Relaxed structures: P3121 GaPO4(10-10) on P3221 SiO2(10-10)

1 cell of GaPO4(10-10) on 2 of SiO2(10-10), with [1-210] along [1-210]; the film is strained by +0.7% and −2.4% in the plane and +1.2% along its normal. The learned potential PET-MAD placed the film on the substrate, for up to three pairs of terminations. DFT then relaxed up to 6 Å on each side of the interface, with the rest of the substrate held and the rest of the film rigid, and the same atoms of each slab alone.

The interface (15 Ga, 120 O, 15 P and 30 Si atoms), relaxed in r2SCAN+rVV10:
180
Lattice="4.874 0 0 0 10.7655 0 0 0 60.48" pbc="T T F"
O 4.473 4.505 7.251
O 4.473 9.888 7.251
Si 4.843 3.753 8.502
Si 4.843 9.136 8.502
O 4.135 2.419 9.044
O 4.135 7.802 9.044
O 1.075 4.196 9.598
O 1.075 9.578 9.598
O 2.128 1.178 10.188
O 2.128 6.56 10.188
Si 3.595 1.794 10.434
Si 3.595 7.177 10.434
Si 1.16 5.38 10.71
Si 1.16 10.763 10.71
O 4.555 0.599 10.94
O 4.555 5.982 10.94
O 3.562 2.972 11.536
O 3.562 8.355 11.536
O 1.696 4.76 12.093
O 1.696 10.143 12.093
Si 2.619 3.579 12.697
Si 2.619 8.961 12.697
O 1.676 2.396 13.261
O 1.676 7.778 13.261
O 3.544 4.193 13.861
O 3.544 9.575 13.861
O 4.529 1.19 14.43
O 4.529 6.573 14.43
Si 1.132 1.794 14.656
Si 1.132 7.177 14.656
Si 3.569 0 14.956
Si 3.569 5.383 14.956
O 2.092 0.604 15.182
O 2.092 5.987 15.182
O 1.107 2.984 15.75
O 1.107 8.367 15.75
O 4.112 4.779 16.348
O 4.112 10.161 16.348
Si 0.173 3.588 16.916
Si 0.173 8.971 16.916
O 4.112 2.398 17.485
O 4.112 7.781 17.485
O 1.107 4.193 18.082
O 1.107 9.575 18.082
O 2.092 1.19 18.651
O 2.092 6.573 18.651
Si 3.569 1.794 18.877
Si 3.569 7.177 18.877
Si 1.132 0 19.177
Si 1.132 5.383 19.177
O 4.529 0.604 19.403
O 4.529 5.987 19.403
O 3.544 2.984 19.971
O 3.544 8.367 19.971
O 1.675 4.779 20.569
O 1.675 10.161 20.569
Si 2.61 3.588 21.137
Si 2.61 8.971 21.137
O 1.675 2.398 21.706
O 1.675 7.781 21.706
O 3.544 4.193 22.304
O 3.544 9.575 22.304
O 4.529 1.19 22.872
O 4.529 6.573 22.872
Si 1.132 1.794 23.098
Si 1.132 7.177 23.098
Si 3.567 5.396 23.376
Si 3.575 10.735 23.423
O 2.108 0.616 23.646
O 2.088 5.984 23.617
O 1.088 2.989 24.156
O 1.134 8.388 24.217
O 4.202 4.888 24.746
O 4.014 9.972 24.796
Si 0.284 3.743 25.317
Si 0.267 8.986 25.465
O 4.14 2.728 26.049
O 1.435 4.349 26.239
O 4.784 7.677 26.344
O 0.919 9.988 26.574
O 1.976 1.498 26.945
O 3.447 5.779 27.27
Si 3.333 2.269 27.36
Si 0.912 0.474 27.573
Si 2.155 4.901 27.57
Si 4.621 6.784 27.709
O 4.382 1.182 28.008
O 1.032 5.887 28.207
O 2.802 3.532 28.267
O 4.179 7.729 28.909
O 1.529 10.722 29.001
O 3.524 10.037 30.357
P 2.027 10.246 30.363
Ga 4.444 8.399 30.512
O 1.295 8.991 30.802
O 2.073 6.185 31.303
O 1.705 0.633 31.37
O 3.887 7.824 32.139
P 2.956 6.591 32.397
O 3.906 5.45 32.88
Ga 2.349 0.541 33.021
O 4.07 10.706 33.186
O 2.126 7.05 33.693
O 2.064 2.039 33.926
O 1.367 9.979 34.191
O 1.545 4.413 34.348
Ga 4.712 5.03 34.401
P 4.711 10.294 34.509
P 2.298 3.211 34.889
Ga 2.373 8.35 34.856
O 3.779 3.551 35.051
O 4.054 9.055 35.098
O 4.603 0.694 35.478
O 4.697 6.393 35.651
O 1.773 2.79 36.272
O 1.623 7.995 36.484
Ga 0.726 1.397 36.815
P 0.741 6.783 36.816
O 1.624 5.574 37.151
O 1.768 0.003 37.359
O 4.708 7.183 37.981
O 4.604 1.986 38.215
O 3.789 9.978 38.527
O 4.044 4.41 38.559
Ga 2.333 4.993 38.718
P 2.325 10.372 38.728
P 4.766 3.192 39.151
Ga 4.765 8.574 39.16
O 1.603 9.156 39.325
O 1.356 3.587 39.35
O 2.168 0.816 39.659
O 2.271 6.383 39.896
O 4.21 2.79 40.518
O 4.06 7.995 40.73
Ga 3.163 1.397 41.061
P 3.178 6.783 41.062
O 4.061 5.574 41.398
O 4.205 0.003 41.605
O 2.271 7.183 42.227
O 2.167 1.986 42.461
O 1.607 4.41 42.805
O 1.353 9.978 42.773
Ga 4.769 4.993 42.964
P 4.762 10.372 42.974
P 2.329 3.192 43.397
Ga 2.328 8.574 43.406
O 3.793 3.587 43.596
O 4.04 9.156 43.571
O 4.605 0.816 43.905
O 4.708 6.383 44.142
O 1.773 2.79 44.764
O 1.623 7.995 44.976
Ga 0.726 1.397 45.308
P 0.741 6.783 45.308
O 1.624 5.574 45.644
O 1.768 0.003 45.851
O 4.704 7.17 46.48
O 4.666 2.075 46.719
O 4.079 4.481 47.006
O 3.793 10.006 47.037
Ga 2.406 5.209 47.247
P 2.323 10.377 47.23
P 4.762 3.278 47.639
Ga 4.737 8.555 47.699
O 1.553 9.207 47.817
O 1.407 3.615 47.966
O 2.165 0.822 48.154
O 2.148 6.561 48.361
O 4.124 2.925 48.993
Ga 2.406 2.257 49.168
O 3.939 8.112 49.229
P 2.988 6.963 49.656
O 3.942 5.697 49.775
O 1.893 2.092 50.835
O 2.158 7.254 50.819
Ga 4.429 4.703 51.146
O 1.295 4.451 51.264
P 1.939 3.191 51.991
O 3.435 3.627 52.118
O 1.31 2.73 53.215

The strained slab of P3121 GaPO4(10-10) alone (15 Ga, 60 O and 15 P atoms), relaxed in r2SCAN+rVV10:
90
Lattice="4.874 0 0 0 10.7655 0 0 0 38.4" pbc="T T F"
O 1.212 10.703 7.098
O 3.396 9.903 8.167
P 1.904 10.349 8.32
Ga 4.417 8.855 9.137
O 1.282 9.153 9.178
O 1.911 0.754 9.408
O 2.135 6.353 9.44
O 3.902 7.889 10.53
P 2.955 6.619 10.615
O 3.904 5.462 11.029
Ga 2.371 0.539 11.084
O 4.095 10.645 11.275
O 2.102 6.991 11.917
O 2.136 1.958 12.121
O 1.377 9.953 12.307
O 1.517 4.339 12.429
Ga 4.71 5.014 12.551
P 4.728 10.283 12.629
P 2.293 3.179 13.031
Ga 2.369 8.358 13.012
O 3.76 3.564 13.221
O 4.045 9.079 13.26
O 4.628 0.715 13.555
O 4.674 6.386 13.788
O 1.743 2.79 14.412
O 1.593 7.995 14.623
Ga 0.697 1.398 14.955
P 0.711 6.784 14.955
O 1.594 5.574 15.291
O 1.738 0.003 15.499
O 4.678 7.184 16.12
O 4.574 1.986 16.354
O 4.014 4.41 16.698
O 3.76 9.979 16.667
Ga 2.303 4.993 16.858
P 2.296 10.373 16.867
P 4.736 3.192 17.291
Ga 4.736 8.575 17.299
O 1.327 3.588 17.49
O 1.573 9.156 17.464
O 2.139 0.816 17.799
O 2.242 6.384 18.036
O 4.18 2.79 18.658
O 4.03 7.995 18.869
Ga 3.134 1.398 19.201
P 3.148 6.784 19.201
O 4.031 5.574 19.537
O 4.175 0.003 19.745
O 2.241 7.184 20.366
O 2.138 1.986 20.6
O 1.577 4.41 20.945
O 1.323 9.979 20.913
Ga 4.74 4.993 21.104
P 4.733 10.373 21.113
P 2.299 3.192 21.537
Ga 2.299 8.575 21.545
O 3.764 3.588 21.736
O 4.011 9.156 21.71
O 4.575 0.816 22.045
O 4.679 6.384 22.282
O 1.743 2.79 22.904
O 1.593 7.995 23.115
Ga 0.697 1.398 23.447
P 0.711 6.784 23.447
O 1.594 5.574 23.783
O 1.738 0.003 23.991
O 4.674 7.171 24.619
O 4.637 2.075 24.859
O 4.049 4.481 25.145
O 3.763 10.006 25.177
Ga 2.377 5.209 25.387
P 2.294 10.378 25.369
P 4.732 3.278 25.778
Ga 4.708 8.555 25.838
O 1.524 9.207 25.957
O 1.377 3.616 26.105
O 2.136 0.823 26.293
O 2.119 6.562 26.5
O 4.095 2.925 27.132
Ga 2.377 2.257 27.308
O 3.91 8.113 27.369
P 2.959 6.964 27.796
O 3.912 5.698 27.914
O 1.864 2.093 28.975
O 2.128 7.255 28.959
Ga 4.399 4.703 29.286
O 1.266 4.451 29.404
P 1.909 3.191 30.131
O 3.406 3.627 30.257
O 1.28 2.73 31.354

The interface (15 Ga, 120 O, 15 P and 30 Si atoms), relaxed in r2SCAN+rVV10:
180
Lattice="4.874 0 0 0 10.7655 0 0 0 60.48" pbc="T T F"
O 0.984 3.945 7.79
O 0.984 9.328 7.79
O 2.753 0.761 8.029
O 2.753 6.143 8.029
Si 1.468 5.165 8.58
Si 1.468 10.547 8.58
Si 3.839 1.584 8.798
Si 3.839 6.967 8.798
O 0.406 1.032 8.886
O 0.406 6.415 8.886
O 3.558 2.802 9.742
O 3.558 8.185 9.742
O 1.97 4.863 10.144
O 1.97 10.246 10.144
Si 2.636 3.586 10.839
Si 2.636 8.969 10.839
O 1.626 2.47 11.414
O 1.626 7.852 11.414
O 3.572 4.16 12.026
O 3.572 9.543 12.026
O 4.532 1.18 12.549
O 4.532 6.563 12.549
Si 1.129 1.802 12.794
Si 1.129 7.185 12.794
Si 3.569 0 13.095
Si 3.569 5.383 13.095
O 2.092 0.604 13.32
O 2.092 5.987 13.32
O 1.107 2.984 13.889
O 1.107 8.367 13.889
O 4.112 4.779 14.487
O 4.112 10.161 14.487
Si 0.173 3.588 15.055
Si 0.173 8.971 15.055
O 4.112 2.398 15.623
O 4.112 7.781 15.623
O 1.107 4.193 16.221
O 1.107 9.575 16.221
O 2.092 1.19 16.79
O 2.092 6.573 16.79
Si 3.569 1.794 17.015
Si 3.569 7.177 17.015
Si 1.132 0 17.316
Si 1.132 5.383 17.316
O 4.529 0.604 17.541
O 4.529 5.987 17.541
O 3.544 2.984 18.11
O 3.544 8.367 18.11
O 1.675 4.779 18.708
O 1.675 10.161 18.708
Si 2.61 3.588 19.276
Si 2.61 8.971 19.276
O 1.675 2.398 19.844
O 1.675 7.781 19.844
O 3.544 4.193 20.442
O 3.544 9.575 20.442
O 4.529 1.19 21.011
O 4.529 6.573 21.011
Si 1.132 1.794 21.236
Si 1.132 7.177 21.236
Si 3.569 0 21.537
Si 3.569 5.383 21.537
O 2.092 0.604 21.762
O 2.092 5.987 21.762
O 1.107 2.984 22.331
O 1.107 8.367 22.331
O 4.104 4.778 22.931
O 4.117 10.164 22.929
Si 0.181 3.596 23.494
Si 0.207 9.005 23.511
O 4.149 2.395 24.084
O 4.165 7.835 24.153
O 1.149 4.221 24.614
O 1.168 9.653 24.641
O 2.156 6.554 25.295
O 2.16 1.252 25.358
Si 3.652 1.846 25.519
Si 3.628 7.168 25.516
Si 1.196 0.035 25.786
Si 1.188 5.341 25.772
O 4.594 0.632 26.026
O 4.607 5.994 26.009
O 3.703 3.085 26.55
O 3.528 8.331 26.655
O 1.682 4.648 27.126
O 1.704 10.112 27.163
Si 2.406 8.784 27.723
Si 2.82 3.699 27.768
O 3.766 4.761 28.619
O 2.339 2.511 28.708
O 2.023 8.054 28.989
O 0.911 4.285 30.023
P 4.414 4.86 30.018
Ga 2.211 2.736 30.502
O 4.288 6.291 30.585
O 3.661 1.383 30.812
O 3.434 4.139 31.089
O 0.995 2.269 31.809
P 4.638 1.35 31.966
Ga 3.79 5.795 32.305
O 0.324 10.705 32.275
O 0.596 5.132 32.758
O 3.833 1.768 33.232
O 3.331 7.188 33.367
O 2.77 4.54 33.808
O 2.827 9.596 33.765
Ga 1.125 10.239 33.843
P 1.24 4.823 34.087
P 3.59 8.387 34.3
O 0.201 8.749 34.392
Ga 3.793 3.046 34.455
O 0.628 3.604 34.774
O 1.042 6.037 34.98
O 1.228 0.839 35.097
O 3.156 8.013 35.74
O 3.006 2.453 35.951
P 2.124 1.241 36.283
Ga 2.11 6.621 36.283
O 3.007 0.032 36.619
O 3.151 5.226 36.827
O 1.217 1.641 37.448
O 1.113 7.21 37.682
O 0.299 4.436 37.995
O 0.553 9.633 38.027
P 3.709 4.83 38.195
Ga 3.716 10.216 38.186
Ga 1.275 3.032 38.627
P 1.275 8.415 38.618
O 2.987 3.614 38.792
O 2.74 8.811 38.818
O 3.552 6.039 39.127
O 3.655 0.841 39.364
O 0.719 8.013 39.986
O 0.569 2.453 40.197
P 4.561 1.241 40.529
Ga 4.547 6.621 40.529
O 0.57 0.032 40.865
O 0.714 5.226 41.073
O 3.654 1.641 41.694
O 3.551 7.21 41.928
O 2.736 4.436 42.241
O 2.99 9.633 42.273
P 1.272 4.83 42.441
Ga 1.279 10.216 42.432
Ga 3.712 3.032 42.873
P 3.712 8.415 42.865
O 0.55 3.614 43.038
O 0.303 8.811 43.064
O 1.115 6.039 43.373
O 1.218 0.841 43.61
O 3.156 8.013 44.232
O 3.006 2.453 44.443
P 2.124 1.241 44.775
Ga 2.11 6.621 44.775
O 3.007 0.032 45.111
O 3.151 5.226 45.319
O 1.213 1.629 45.947
O 1.176 7.298 46.187
O 0.302 4.464 46.505
O 0.588 9.704 46.473
P 3.707 4.835 46.697
Ga 3.789 10.432 46.715
P 1.271 8.501 47.106
Ga 1.247 3.013 47.167
O 2.937 3.665 47.285
O 2.791 8.839 47.433
O 3.549 6.046 47.621
O 3.532 1.019 47.828
O 0.634 8.148 48.46
Ga 3.79 7.48 48.636
O 0.449 2.57 48.697
P 4.372 1.421 49.124
O 0.451 0.155 49.242
O 3.541 1.712 50.287
O 3.277 7.316 50.303
Ga 0.938 9.926 50.614
O 2.679 9.674 50.732
P 3.322 8.414 51.459
O 4.819 8.851 51.585
O 2.693 7.953 52.682
